Relaxed structures from a DFT study of Mo(NtBu)2(NMe2)2 adsorbed on bare W(110)

They can include metastable forms and reference structures, such as a clean host or a free molecule. Learned potentials proposed many of the starting structures, and made any amorphous part.

A slab (C12H30MoN4W84), relaxed in r2SCAN+rVV10 with the first 42 atoms held:
131
Lattice="12.9382 0 0 -5.9863 11.47 0 0 0 31" pbc="T T F"
W 3.862 0.273 5
W 11.586 0.819 5
W 6.373 1.365 5
W 1.159 1.912 5
W 8.883 2.458 5
W 3.669 3.004 5
W -1.545 3.55 5
W 6.179 4.096 5
W 0.966 4.643 5
W 8.69 5.189 5
W 3.476 5.735 5
W -1.738 6.281 5
W 5.986 6.827 5
W 0.772 7.374 5
W 8.497 7.92 5
W 3.283 8.466 5
W -1.931 9.012 5
W 5.793 9.558 5
W 0.579 10.104 5
W -4.635 10.651 5
W 3.09 11.197 5
W 0 0 7.235
W 7.724 0.546 7.235
W 2.51 1.092 7.235
W 10.235 1.639 7.235
W 5.021 2.185 7.235
W -0.193 2.731 7.235
W 7.531 3.277 7.235
W 2.317 3.823 7.235
W 10.042 4.37 7.235
W 4.828 4.916 7.235
W -0.386 5.462 7.235
W 7.338 6.008 7.235
W 2.124 6.554 7.235
W -3.09 7.101 7.235
W 4.635 7.647 7.235
W -0.579 8.193 7.235
W 7.145 8.739 7.235
W 1.931 9.285 7.235
W -3.283 9.832 7.235
W 4.441 10.378 7.235
W -0.772 10.924 7.235
W 6.196 4.098 9.448
W 3.856 0.279 9.473
W 11.589 0.818 9.47
W 6.374 1.364 9.467
W 1.171 1.928 9.483
W 8.889 2.448 9.469
W 3.688 3.018 9.479
W -1.547 3.544 9.466
W 0.981 4.668 9.479
W 8.692 5.188 9.467
W 3.484 5.738 9.517
W -1.742 6.285 9.463
W 5.978 6.821 9.504
W 0.767 7.379 9.452
W 8.494 7.923 9.467
W 3.257 8.446 9.479
W -1.936 9.022 9.466
W 5.777 9.539 9.482
W 0.574 10.113 9.47
W -4.637 10.652 9.473
W 3.094 11.19 9.47
W 12.921 0.019 11.622
W 7.739 0.545 11.636
W 10.23 1.633 11.647
W 5.048 2.176 11.597
W -0.236 2.723 11.621
W 7.543 3.258 11.605
W 10.038 4.354 11.617
W -0.419 5.465 11.572
W 7.399 5.974 11.623
W -3.083 7.114 11.604
W -0.586 8.219 11.614
W 7.169 8.778 11.64
W 1.938 9.303 11.622
W -3.277 9.839 11.636
W 4.436 10.365 11.621
W -0.774 10.925 11.628
W 2.505 1.07 11.652
W 4.833 4.902 11.728
W 2.305 3.807 11.767
W 2.042 6.583 11.833
W 4.656 7.629 11.809
N 5.109 6.66 13.54
H 7.486 8.465 13.663
H 7.897 6.151 13.808
N 2.069 6.584 13.801
H 1.784 1.415 13.887
N 1.971 3.536 13.917
Mo 3.52 5.223 13.883
H -0.29 8.226 13.904
H -0.09 2.972 14.028
H 1.719 9.361 14.036
H 6.177 3.184 14.148
H 3.446 2.045 14.201
H 0.247 4.726 14.16
H 5.898 9.211 14.213
C 2.389 2.215 14.385
C 0.622 3.737 14.423
C 6.657 8.46 14.421
H -0.576 6.602 14.59
C 6.075 7.062 14.622
C 7.234 6.08 14.698
C -0.05 7.544 14.74
H 6.898 5.057 14.803
H 3.175 8.732 14.821
C 1.462 7.375 14.893
C 2.09 8.772 14.893
C 5.652 3.11 15.104
H 5.322 2.066 15.22
N 4.533 4.025 15.158
H 7.211 8.77 15.313
H 2.19 2.078 15.457
H 0.587 3.62 15.518
H 7.901 6.329 15.529
H -0.46 8.036 15.627
H 1.801 9.33 15.787
H 6.37 3.301 15.918
C 5.359 7.102 15.975
H 4.571 7.854 15.973
H 4.936 6.13 16.214
C 1.714 6.703 16.247
H 1.226 5.727 16.287
H 2.78 6.579 16.434
C 3.919 3.917 16.47
H 2.939 4.395 16.5
H 3.785 2.864 16.753
H 6.07 7.365 16.761
H 1.307 7.316 17.052
H 4.543 4.377 17.253

A slab (C12H30MoN4W84), relaxed in r2SCAN+rVV10 with the first 42 atoms held:
131
Lattice="12.9382 0 0 -5.9863 11.47 0 0 0 31" pbc="T T F"
W 3.862 0.273 5
W 11.586 0.819 5
W 6.373 1.365 5
W 1.159 1.912 5
W 8.883 2.458 5
W 3.669 3.004 5
W -1.545 3.55 5
W 6.179 4.096 5
W 0.966 4.643 5
W 8.69 5.189 5
W 3.476 5.735 5
W -1.738 6.281 5
W 5.986 6.827 5
W 0.772 7.374 5
W 8.497 7.92 5
W 3.283 8.466 5
W -1.931 9.012 5
W 5.793 9.558 5
W 0.579 10.104 5
W -4.635 10.651 5
W 3.09 11.197 5
W 0 0 7.235
W 7.724 0.546 7.235
W 2.51 1.092 7.235
W 10.235 1.639 7.235
W 5.021 2.185 7.235
W -0.193 2.731 7.235
W 7.531 3.277 7.235
W 2.317 3.823 7.235
W 10.042 4.37 7.235
W 4.828 4.916 7.235
W -0.386 5.462 7.235
W 7.338 6.008 7.235
W 2.124 6.554 7.235
W -3.09 7.101 7.235
W 4.635 7.647 7.235
W -0.579 8.193 7.235
W 7.145 8.739 7.235
W 1.931 9.285 7.235
W -3.283 9.832 7.235
W 4.441 10.378 7.235
W -0.772 10.924 7.235
W 3.071 11.209 9.438
W 3.856 0.279 9.472
W 11.578 0.809 9.469
W 6.361 1.374 9.474
W 1.148 1.892 9.488
W 8.877 2.461 9.466
W 3.662 3.008 9.473
W -1.54 3.55 9.471
W 6.171 4.1 9.472
W 0.968 4.638 9.476
W 8.693 5.185 9.471
W 3.487 5.754 9.486
W -1.728 6.274 9.462
W 6.008 6.856 9.49
W 0.775 7.369 9.468
W 8.505 7.913 9.455
W 3.289 8.48 9.471
W -1.926 9.012 9.464
W 5.797 9.556 9.488
W 0.574 10.11 9.464
W -4.65 10.617 9.489
W 7.717 0.548 11.62
W 2.519 1.1 11.628
W 10.204 1.652 11.596
W -0.193 2.752 11.643
W 7.515 3.27 11.633
W 2.321 3.82 11.644
W 10.052 4.373 11.62
W 4.823 4.91 11.623
W -0.374 5.453 11.646
W 7.358 5.977 11.613
W 2.102 6.543 11.629
W -3.057 7.08 11.602
W -0.571 8.183 11.606
W 1.911 9.305 11.599
W -3.249 9.827 11.599
W -0.773 10.94 11.632
W 5.018 2.187 11.652
W 4.41 10.403 11.668
W 4.612 7.696 11.777
W 6.916 11.452 11.766
W 7.234 8.674 11.884
N 7.239 8.631 13.846
N 12.829 0.191 13.905
H -0.295 2.323 13.927
N 4.376 7.753 13.907
Mo 5.494 9.768 13.944
H 11.083 1.398 14.023
H -2.908 7.705 14.016
H 2.529 8.794 13.987
H 2.39 6.994 14.058
H 8.119 6.083 14.182
H 1.757 1.116 14.281
C 12.133 1.405 14.324
H 5.902 6.365 14.273
H -3.154 9.432 14.28
C 2.994 7.879 14.363
H -4.236 10.815 14.402
H 4.27 5.734 14.51
C 1.175 0.234 14.608
C 4.92 6.613 14.647
C -3.352 8.443 14.703
H 8.119 0.23 14.782
C 8.104 8.135 14.956
C 8.071 6.604 15.148
N 4.432 10.418 15.205
H -0.768 1.523 15.413
H 1.667 10.109 15.398
H 2.946 7.913 15.459
H -2.782 8.361 15.633
H 1.023 0.332 15.691
H 7.204 6.264 15.705
H 8.961 6.3 15.705
H 4.973 6.834 15.723
C 2.113 11.065 15.672
H 9.915 1.557 15.983
C 3.534 10.897 16.228
C 7.646 8.758 16.281
H 7.765 9.839 16.288
H 7.457 0.068 16.419
H 6.59 8.533 16.449
C 9.991 0.791 16.754
H 11.023 0.732 17.105
H 8.222 8.341 17.11
H 3.211 8.923 17.106
C 3.545 9.914 17.409
H 9.358 1.09 17.593
H 4.556 9.827 17.813
H 2.882 10.269 18.201

A slab (C12H30MoN4W84), relaxed in r2SCAN+rVV10 with the first 42 atoms held:
131
Lattice="12.9382 0 0 -5.9863 11.47 0 0 0 31" pbc="T T F"
W 3.862 0.273 5
W 11.586 0.819 5
W 6.373 1.365 5
W 1.159 1.912 5
W 8.883 2.458 5
W 3.669 3.004 5
W -1.545 3.55 5
W 6.179 4.096 5
W 0.966 4.643 5
W 8.69 5.189 5
W 3.476 5.735 5
W -1.738 6.281 5
W 5.986 6.827 5
W 0.772 7.374 5
W 8.497 7.92 5
W 3.283 8.466 5
W -1.931 9.012 5
W 5.793 9.558 5
W 0.579 10.104 5
W -4.635 10.651 5
W 3.09 11.197 5
W 0 0 7.235
W 7.724 0.546 7.235
W 2.51 1.092 7.235
W 10.235 1.639 7.235
W 5.021 2.185 7.235
W -0.193 2.731 7.235
W 7.531 3.277 7.235
W 2.317 3.823 7.235
W 10.042 4.37 7.235
W 4.828 4.916 7.235
W -0.386 5.462 7.235
W 7.338 6.008 7.235
W 2.124 6.554 7.235
W -3.09 7.101 7.235
W 4.635 7.647 7.235
W -0.579 8.193 7.235
W 7.145 8.739 7.235
W 1.931 9.285 7.235
W -3.283 9.832 7.235
W 4.441 10.378 7.235
W -0.772 10.924 7.235
W 3.857 0.275 9.473
W 11.577 0.8 9.486
W 6.367 1.37 9.467
W 1.143 1.886 9.496
W 8.882 2.458 9.461
W 3.667 3.003 9.469
W -1.54 3.546 9.474
W 6.178 4.102 9.469
W 0.967 4.641 9.469
W 8.69 5.183 9.469
W 3.48 5.741 9.463
W -1.732 6.278 9.467
W 5.993 6.847 9.487
W 0.777 7.375 9.47
W 8.497 7.914 9.457
W 3.297 8.481 9.487
W -1.931 9.012 9.461
W 5.807 9.581 9.484
W 0.575 10.102 9.469
W -4.647 10.635 9.489
W 3.084 11.195 9.458
W 7.69 0.566 11.585
W 10.216 1.661 11.596
W 5.027 2.195 11.63
W 7.522 3.275 11.634
W 2.326 3.844 11.602
W 10.045 4.365 11.632
W 4.829 4.918 11.632
W -0.38 5.47 11.633
W 7.35 5.969 11.632
W 2.126 6.558 11.633
W -3.055 7.078 11.585
W 4.635 7.648 11.636
W -0.576 8.183 11.634
W 1.892 9.278 11.634
W -3.253 9.822 11.594
W -0.777 10.925 11.63
W 2.52 1.095 11.665
W -0.2 2.743 11.653
W 7.184 8.698 11.753
W 4.391 10.395 11.756
W 0.009 0.016 11.874
H 2.366 1.761 13.723
H 0.288 2.897 13.847
N 7.409 8.4 13.911
N 4.025 10.46 13.912
N 0.077 0.088 13.965
H 7.703 6.3 13.989
H 2.023 9.761 13.991
H 10.418 1.07 14.079
H -3.864 9.711 14.087
Mo 6.032 9.948 14.249
H 8.714 0.612 14.313
H 6.012 6.847 14.26
H -3.491 7.983 14.297
H 3.283 8.508 14.26
C 7.056 7.087 14.45
C 9.753 0.312 14.51
C -4.232 8.768 14.507
C 3.019 9.545 14.451
H 2.696 0.205 14.596
C 2.19 1.166 14.65
C 0.034 2.408 14.809
C 0.693 1.035 14.931
H -1.048 2.361 14.915
H 2.677 1.773 15.419
H 7.253 7.048 15.528
H 2.894 9.701 15.53
H 9.913 0.285 15.597
H 0.433 3.091 15.564
H -4.325 8.883 15.596
N 5.772 9.527 15.958
C 0.541 0.572 16.38
H -4.969 11.073 16.527
H 3.754 7.843 16.632
H 12.429 0.48 16.651
H 5.274 6.947 16.672
H 1.015 1.299 17.043
C 4.685 7.708 17.182
C 5.461 9.03 17.276
H 7.396 8.069 17.544
H 3.664 10.237 17.515
C 4.61 10.063 18.03
C 6.765 8.797 18.056
H 5.137 11.013 18.119
H 4.444 7.344 18.183
H 7.323 9.726 18.166
H 4.388 9.697 19.035
H 6.537 8.411 19.052

A slab (C12H30MoN4W84), relaxed in r2SCAN+rVV10 with the first 42 atoms held:
131
Lattice="12.9382 0 0 -5.9863 11.47 0 0 0 31" pbc="T T F"
W 3.862 0.273 5
W 11.586 0.819 5
W 6.373 1.365 5
W 1.159 1.912 5
W 8.883 2.458 5
W 3.669 3.004 5
W -1.545 3.55 5
W 6.179 4.096 5
W 0.966 4.643 5
W 8.69 5.189 5
W 3.476 5.735 5
W -1.738 6.281 5
W 5.986 6.827 5
W 0.772 7.374 5
W 8.497 7.92 5
W 3.283 8.466 5
W -1.931 9.012 5
W 5.793 9.558 5
W 0.579 10.104 5
W -4.635 10.651 5
W 3.09 11.197 5
W 0 0 7.235
W 7.724 0.546 7.235
W 2.51 1.092 7.235
W 10.235 1.639 7.235
W 5.021 2.185 7.235
W -0.193 2.731 7.235
W 7.531 3.277 7.235
W 2.317 3.823 7.235
W 10.042 4.37 7.235
W 4.828 4.916 7.235
W -0.386 5.462 7.235
W 7.338 6.008 7.235
W 2.124 6.554 7.235
W -3.09 7.101 7.235
W 4.635 7.647 7.235
W -0.579 8.193 7.235
W 7.145 8.739 7.235
W 1.931 9.285 7.235
W -3.283 9.832 7.235
W 4.441 10.378 7.235
W -0.772 10.924 7.235
W 3.872 0.267 9.448
W -1.565 3.557 9.437
W 11.595 0.835 9.47
W 6.377 1.365 9.474
W 1.169 1.922 9.503
W 8.876 2.462 9.467
W 3.659 2.975 9.492
W 6.17 4.103 9.476
W 0.951 4.635 9.46
W 8.678 5.196 9.474
W 3.457 5.705 9.502
W -1.745 6.28 9.464
W 5.978 6.83 9.473
W 0.778 7.372 9.466
W 8.489 7.922 9.469
W 3.286 8.466 9.474
W -1.927 9.001 9.464
W 5.807 9.583 9.488
W 0.59 10.1 9.463
W -4.617 10.676 9.484
W 3.094 11.198 9.471
W 7.729 0.541 11.623
W 10.218 1.658 11.598
W 5.046 2.189 11.609
W 7.532 3.292 11.635
W 10.04 4.37 11.617
W -0.406 5.454 11.586
W 7.343 6.011 11.643
W 2.111 6.573 11.637
W -3.095 7.086 11.636
W 4.644 7.668 11.618
W -0.568 8.177 11.609
W 7.146 8.734 11.629
W 1.941 9.289 11.636
W -3.269 9.784 11.593
W 4.42 10.384 11.638
W -0.742 10.899 11.596
W -0.203 2.728 11.664
W 4.829 4.934 11.656
W -0.012 0.045 11.808
W 2.595 1.007 11.815
W 2.274 3.829 11.94
N 2.639 0.944 13.773
H 4.361 5.705 13.809
Mo 1.116 2.212 13.913
N 2.252 3.896 13.898
H 2.258 6.73 13.872
H -0.978 10.722 13.907
N 6.763 11.44 13.926
H 5.278 1.611 14.028
H 4.751 10.71 14.01
H 10.927 1.022 14.177
H 6.851 9.337 14.241
H -0.868 4.602 14.324
H -4.526 10.189 14.329
C 11.379 0.057 14.421
H -2.482 9.903 14.397
C 7.356 10.269 14.57
H 0.846 6.006 14.699
C -1.774 10.688 14.673
H 4.84 4.322 14.838
C 4.19 5.19 14.775
C 1.919 6.169 14.768
C 3.562 0.582 14.873
C 4.67 1.628 14.947
C 2.7 4.862 14.929
H 4.241 2.615 15.067
N -0.233 2.825 15.248
H 10.818 3.764 15.24
C -1.049 4.019 15.227
H 4.502 5.911 15.536
H 5.35 11.387 15.51
H 2.128 6.851 15.598
H -1.263 10.379 15.589
H 7.234 10.314 15.663
H 5.353 1.422 15.776
H -0.847 4.654 16.104
C 2.814 0.573 16.213
H -3.885 11.224 16.266
H 2.28 1.513 16.364
C 2.46 4.343 16.351
H 0.058 1.126 16.455
C -0.442 2.095 16.479
H 3.035 3.438 16.546
H 1.405 4.128 16.509
H 11.425 1.926 16.66
H 3.523 0.463 17.036
H 2.776 5.097 17.075
H -0.053 2.653 17.344

The free adsorbate (C12H30MoN4), relaxed in r2SCAN+rVV10:
47
C12H30MoN4
Mo -0.144 -0.75 -0.015
C -1.313 2.826 0.116
C -2.079 1.638 0.704
C -3.485 1.569 0.094
C -2.176 1.776 2.228
N -1.397 0.409 0.403
H -1.23 2.721 -0.967
H -0.308 2.869 0.537
H -1.827 3.764 0.339
H -4.033 0.718 0.501
H -4.043 2.481 0.315
H -3.421 1.453 -0.989
H -1.177 1.798 2.667
H -2.72 0.931 2.652
H -2.699 2.697 2.496
C 2.905 1.535 0.539
C 2.509 0.803 -0.748
C 2.073 1.812 -1.816
C 3.693 -0.023 -1.265
N 1.421 -0.094 -0.464
H 2.062 2.116 0.915
H 3.197 0.817 1.307
H 3.744 2.21 0.355
H 1.761 1.29 -2.722
H 1.233 2.405 -1.454
H 2.897 2.484 -2.066
H 4 -0.756 -0.517
H 4.545 0.624 -1.488
H 3.414 -0.556 -2.176
C 1.42 -2.485 1.926
N 0.158 -1.869 1.577
C -0.88 -2.181 2.537
H 1.341 -3.582 1.93
H 2.194 -2.201 1.216
H 1.739 -2.178 2.933
H -1.071 -3.262 2.579
H -1.81 -1.68 2.272
H -0.588 -1.86 3.548
C -2.215 -1.955 -1.881
N -0.817 -1.79 -1.544
C 0.052 -2.487 -2.47
H -2.513 -3.012 -1.834
H -2.414 -1.606 -2.905
H -2.843 -1.39 -1.195
H -0.138 -3.569 -2.454
H 1.097 -2.32 -2.214
H -0.114 -2.139 -3.5

A slab (C12H30MoN4W84), relaxed in rev-vdW-DF2 with the first 42 atoms held:
131
Lattice="12.9809 0 0 -6.0061 11.5079 0 0 0 31.1023" pbc="T T F"
W 3.875 0.274 5.016
W 11.624 0.822 5.016
W 6.394 1.369 5.016
W 1.163 1.918 5.016
W 8.912 2.466 5.016
W 3.681 3.014 5.016
W -1.55 3.562 5.016
W 6.199 4.109 5.016
W 0.969 4.658 5.016
W 8.719 5.206 5.016
W 3.487 5.754 5.016
W -1.744 6.302 5.016
W 6.006 6.849 5.016
W 0.774 7.398 5.016
W 8.525 7.946 5.016
W 3.294 8.494 5.016
W -1.937 9.042 5.016
W 5.812 9.589 5.016
W 0.581 10.137 5.016
W -4.65 10.686 5.016
W 3.1 11.234 5.016
W 0 0 7.259
W 7.75 0.548 7.259
W 2.518 1.096 7.259
W 10.269 1.644 7.259
W 5.038 2.192 7.259
W -0.194 2.74 7.259
W 7.556 3.288 7.259
W 2.325 3.836 7.259
W 10.075 4.384 7.259
W 4.844 4.932 7.259
W -0.387 5.48 7.259
W 7.362 6.028 7.259
W 2.131 6.576 7.259
W -3.1 7.124 7.259
W 4.65 7.672 7.259
W -0.581 8.22 7.259
W 7.169 8.768 7.259
W 1.937 9.316 7.259
W -3.294 9.864 7.259
W 4.456 10.412 7.259
W -0.775 10.96 7.259
W 3.874 0.279 9.499
W 11.631 0.816 9.501
W 6.4 1.366 9.497
W 1.179 1.945 9.516
W 8.924 2.458 9.504
W 3.69 3.031 9.501
W -1.543 3.557 9.498
W 6.215 4.095 9.466
W 0.986 4.687 9.517
W 8.721 5.2 9.494
W 3.491 5.769 9.536
W -1.754 6.3 9.493
W 6.004 6.835 9.49
W 0.767 7.402 9.479
W 8.522 7.95 9.494
W 3.274 8.468 9.523
W -1.945 9.048 9.492
W 5.794 9.558 9.53
W 0.58 10.141 9.503
W -4.652 10.689 9.502
W 3.111 11.229 9.504
W 0.015 0.019 11.65
W 5.066 2.184 11.637
W -0.437 5.47 11.631
W 7.368 6.006 11.622
W -3.116 7.128 11.645
W -0.616 8.235 11.631
W 1.928 9.339 11.641
W 7.76 0.557 11.671
W 2.538 1.074 11.663
W 10.266 1.652 11.678
W -0.2 2.74 11.66
W 7.559 3.285 11.652
W 10.062 4.373 11.671
W 4.848 4.922 11.698
W 7.193 8.765 11.667
W -3.29 9.871 11.672
W 4.468 10.423 11.682
W -0.78 10.959 11.658
W 2.378 3.844 11.848
W 2.015 6.612 11.868
W 4.672 7.636 11.977
N 1.95 6.619 13.837
H 5.329 10.38 13.849
N 4.755 7.65 13.945
H 7.247 9.028 13.891
N 2.428 3.648 13.974
Mo 3.787 5.859 13.963
H -0.686 7.868 13.968
H 2.752 1.526 14.075
H 1.305 9.251 14.099
H 4.24 2.55 14.195
H 0.541 2.708 14.315
H 6.836 5.254 14.318
H 0.531 4.497 14.382
C 3.174 2.489 14.471
H -0.674 6.145 14.451
C 1.118 3.609 14.634
C -0.331 7.151 14.741
H 7.308 7.428 14.723
C 6.927 8.452 14.797
C 4.969 9.974 14.825
C 1.181 7.243 14.948
H 3.887 10.123 14.897
C 5.403 8.506 14.974
C 1.554 8.726 15.043
C 6.429 4.821 15.242
H 2.622 8.838 15.241
H 6.72 3.75 15.258
N 4.986 4.966 15.298
H 3.099 2.402 15.572
H 7.438 8.969 15.627
H 5.461 10.6 15.588
H 1.228 3.539 15.735
H -0.86 7.44 15.664
H 0.982 9.223 15.844
H 6.918 5.312 16.109
H 1.146 5.549 16.344
C 1.534 6.573 16.289
H 2.623 6.547 16.438
C 5.077 8.048 16.406
C 4.476 4.435 16.548
H 3.379 4.423 16.562
H 5.432 7.026 16.58
H 3.998 8.083 16.602
H 4.84 3.403 16.72
H 1.1 7.148 17.121
H 5.568 8.717 17.128
H 4.819 5.046 17.41

A slab (C12H30MoN4W84), relaxed in vdW-DF2 with the first 42 atoms held:
131
Lattice="13.2824 0 0 -6.1456 11.7751 0 0 0 31.8246" pbc="T T F"
W 3.965 0.28 5.133
W 11.894 0.841 5.133
W 6.543 1.401 5.133
W 1.19 1.963 5.133
W 9.119 2.523 5.133
W 3.767 3.084 5.133
W -1.586 3.644 5.133
W 6.343 4.205 5.133
W 0.992 4.766 5.133
W 8.921 5.327 5.133
W 3.568 5.888 5.133
W -1.784 6.448 5.133
W 6.145 7.009 5.133
W 0.792 7.57 5.133
W 8.723 8.131 5.133
W 3.37 8.691 5.133
W -1.982 9.252 5.133
W 5.947 9.812 5.133
W 0.594 10.373 5.133
W -4.758 10.934 5.133
W 3.172 11.495 5.133
W 0 0 7.427
W 7.929 0.56 7.427
W 2.577 1.121 7.427
W 10.507 1.683 7.427
W 5.155 2.243 7.427
W -0.198 2.804 7.427
W 7.731 3.364 7.427
W 2.379 3.925 7.427
W 10.309 4.486 7.427
W 4.956 5.047 7.427
W -0.396 5.607 7.427
W 7.533 6.168 7.427
W 2.181 6.728 7.427
W -3.172 7.29 7.427
W 4.758 7.85 7.427
W -0.594 8.411 7.427
W 7.335 8.972 7.427
W 1.982 9.532 7.427
W -3.37 10.094 7.427
W 4.559 10.654 7.427
W -0.792 11.215 7.427
W 3.966 0.284 9.717
W 11.898 0.835 9.713
W 6.547 1.4 9.719
W 1.207 1.994 9.733
W 9.127 2.518 9.726
W 3.774 3.113 9.733
W -1.583 3.64 9.718
W 6.35 4.193 9.696
W 8.922 5.322 9.717
W -1.794 6.445 9.715
W 6.138 6.991 9.719
W 0.793 7.567 9.708
W 8.723 8.136 9.714
W -1.986 9.256 9.714
W 5.928 9.78 9.749
W 0.597 10.377 9.726
W -4.761 10.936 9.712
W 3.183 11.493 9.724
W 1.017 4.8 9.755
W 3.568 5.897 9.808
W 3.351 8.656 9.756
W 0.012 0.019 11.912
W 7.936 0.573 11.945
W 2.599 1.08 11.898
W 5.18 2.245 11.907
W -0.234 2.802 11.906
W 7.723 3.366 11.927
W 10.289 4.475 11.942
W -0.438 5.604 11.904
W 7.539 6.152 11.888
W -3.179 7.297 11.921
W -0.618 8.42 11.899
W 7.38 8.984 11.918
W 1.974 9.545 11.901
W -3.356 10.091 11.946
W 4.566 10.688 11.932
W -0.793 11.21 11.93
W 10.489 1.695 11.951
W 4.937 5.056 12.029
W 2.402 3.849 12.242
W 2.073 6.75 12.239
W 4.836 7.865 12.317
N 2.318 3.418 14.292
N 2.099 6.772 14.268
N 4.988 7.978 14.333
H 5.438 10.733 14.35
Mo 4.028 6.211 14.37
H -0.642 7.731 14.449
H 7.487 9.242 14.365
H 1.226 9.379 14.644
H 2.908 1.401 14.739
H 4.246 2.573 14.651
H 0.388 4.22 14.688
H 7.072 5.489 14.752
H 0.509 2.466 14.915
C 3.211 2.438 14.964
C 1.038 3.426 15.039
H -0.473 6.068 15.021
C -0.23 7.108 15.247
H 7.526 7.765 15.347
C 7.145 8.786 15.305
C 5.122 10.295 15.304
C 1.287 7.334 15.426
C 5.603 8.828 15.426
H 4.038 10.378 15.38
H 6.908 3.928 15.565
C 6.65 4.996 15.626
C 1.535 8.856 15.554
N 5.192 5.184 15.688
H 2.586 9.067 15.732
H 3.154 2.554 16.051
H 1.215 3.56 16.114
H 7.606 9.368 16.108
H 5.572 10.908 16.091
H -0.754 7.386 16.167
H 0.951 9.266 16.384
H 7.135 5.408 16.525
H 1.477 5.581 16.73
C 1.709 6.646 16.752
C 5.233 8.322 16.846
C 4.674 4.616 16.943
H 2.774 6.769 16.946
H 3.586 4.622 16.962
H 5.599 7.311 17.015
H 4.156 8.337 17.009
H 5.014 3.58 17.071
H 1.169 7.093 17.59
H 5.688 8.98 17.59
H 5.034 5.189 17.811

A slab (C12H30MoN4W84), relaxed in rev-vdW-DF2 with the first 42 atoms held:
131
Lattice="12.9809 0 0 -6.0061 11.5079 0 0 0 31.1023" pbc="T T F"
W 3.875 0.274 5.016
W 11.624 0.822 5.016
W 6.394 1.369 5.016
W 1.163 1.918 5.016
W 8.912 2.466 5.016
W 3.681 3.014 5.016
W -1.55 3.562 5.016
W 6.199 4.109 5.016
W 0.969 4.658 5.016
W 8.719 5.206 5.016
W 3.487 5.754 5.016
W -1.744 6.302 5.016
W 6.006 6.849 5.016
W 0.774 7.398 5.016
W 8.525 7.946 5.016
W 3.294 8.494 5.016
W -1.937 9.042 5.016
W 5.812 9.589 5.016
W 0.581 10.137 5.016
W -4.65 10.686 5.016
W 3.1 11.234 5.016
W 0 0 7.259
W 7.75 0.548 7.259
W 2.518 1.096 7.259
W 10.269 1.644 7.259
W 5.038 2.192 7.259
W -0.194 2.74 7.259
W 7.556 3.288 7.259
W 2.325 3.836 7.259
W 10.075 4.384 7.259
W 4.844 4.932 7.259
W -0.387 5.48 7.259
W 7.362 6.028 7.259
W 2.131 6.576 7.259
W -3.1 7.124 7.259
W 4.65 7.672 7.259
W -0.581 8.22 7.259
W 7.169 8.768 7.259
W 1.937 9.316 7.259
W -3.294 9.864 7.259
W 4.456 10.412 7.259
W -0.775 10.96 7.259
W 3.882 0.268 9.479
W 11.635 0.838 9.501
W 6.397 1.37 9.503
W 1.174 1.928 9.536
W 8.906 2.47 9.496
W 3.667 2.985 9.523
W -1.57 3.568 9.466
W 6.19 4.118 9.505
W 0.957 4.649 9.49
W 8.706 5.213 9.504
W 3.468 5.723 9.53
W -1.75 6.301 9.493
W 5.998 6.852 9.501
W 0.781 7.397 9.494
W 8.517 7.95 9.498
W 3.297 8.493 9.502
W -1.934 9.031 9.493
W 5.828 9.617 9.516
W 0.59 10.134 9.493
W -4.632 10.714 9.517
W 3.104 11.235 9.499
W 10.248 1.666 11.636
W 5.062 2.194 11.64
W -0.409 5.474 11.622
W -0.57 8.207 11.645
W -3.279 9.815 11.63
W -0.746 10.936 11.632
W 7.751 0.544 11.658
W -0.206 2.738 11.697
W 7.559 3.301 11.671
W 10.07 4.385 11.652
W 4.847 4.947 11.683
W 7.37 6.029 11.678
W 2.117 6.596 11.666
W -3.103 7.107 11.671
W 4.66 7.693 11.65
W 7.172 8.762 11.66
W 1.941 9.322 11.672
W 4.428 10.419 11.663
W -0.016 0.05 11.847
W 2.604 1.01 11.868
W 2.281 3.838 11.976
N 2.64 0.954 13.837
N 2.251 3.918 13.944
H 4.406 5.689 13.852
H 2.321 6.766 13.889
N 12.767 0 13.972
Mo 1.115 2.229 13.962
H -1.032 10.708 13.967
H 5.267 1.61 14.105
H 4.729 10.808 14.064
H 10.952 1.093 14.194
H -0.831 4.653 14.312
H 6.802 9.399 14.306
H -2.568 9.917 14.434
H -4.589 10.22 14.38
C 11.393 0.12 14.466
C 7.333 10.327 14.629
H 0.874 6.082 14.723
C -1.837 10.684 14.734
C 4.212 5.179 14.826
C 1.959 6.217 14.796
C 3.548 0.558 14.948
H 4.841 4.286 14.893
C 2.709 4.888 14.973
C 4.689 1.575 15.051
H 10.863 3.849 15.238
C -1.034 4.088 15.234
H 4.293 2.57 15.263
N -0.236 2.878 15.293
H 11.347 0.007 15.567
H 4.543 5.9 15.592
H 2.183 6.908 15.626
H -1.342 10.342 15.658
H 7.216 10.388 15.73
H 5.396 1.29 15.846
H -0.834 4.746 16.105
C 2.791 0.552 16.288
H -3.942 11.241 16.34
H 2.261 1.504 16.442
C 2.448 4.389 16.405
C -0.475 2.179 16.541
H 0.026 1.202 16.557
H 2.967 3.442 16.601
H 1.376 4.243 16.578
H 11.422 2.019 16.707
H 3.501 0.431 17.12
H 2.821 5.129 17.128
H -0.099 2.766 17.404
